Relaxed surfaces of Zr2Al4C5 (R-3m)

Miller indices refer to the conventional cell with roughly a = 3.3 Å, c = 41.0 Å. A slab's termination, or an adsorbate's site, needn't be the most stable one. Unless it was free, the lattice is the bulk crystal's, which may come from another functional.

A (0001) slab (4 Al, 5 C and 2 Zr atoms), relaxed in r2SCAN:
11
Lattice="3.3425 0 0 -1.6712 2.8947 0 0 0 26.8335" pbc="T T F"
Al 0 0 7.598
C 0 1.93 7.797
Al 0 1.93 9.759
C 0 0 10.659
Zr 1.671 0.965 12.06
C 0 1.93 13.417
Zr 0 0 14.774
C 1.671 0.965 16.174
Al 0 1.93 17.074
C 0 1.93 19.036
Al 1.671 0.965 19.236
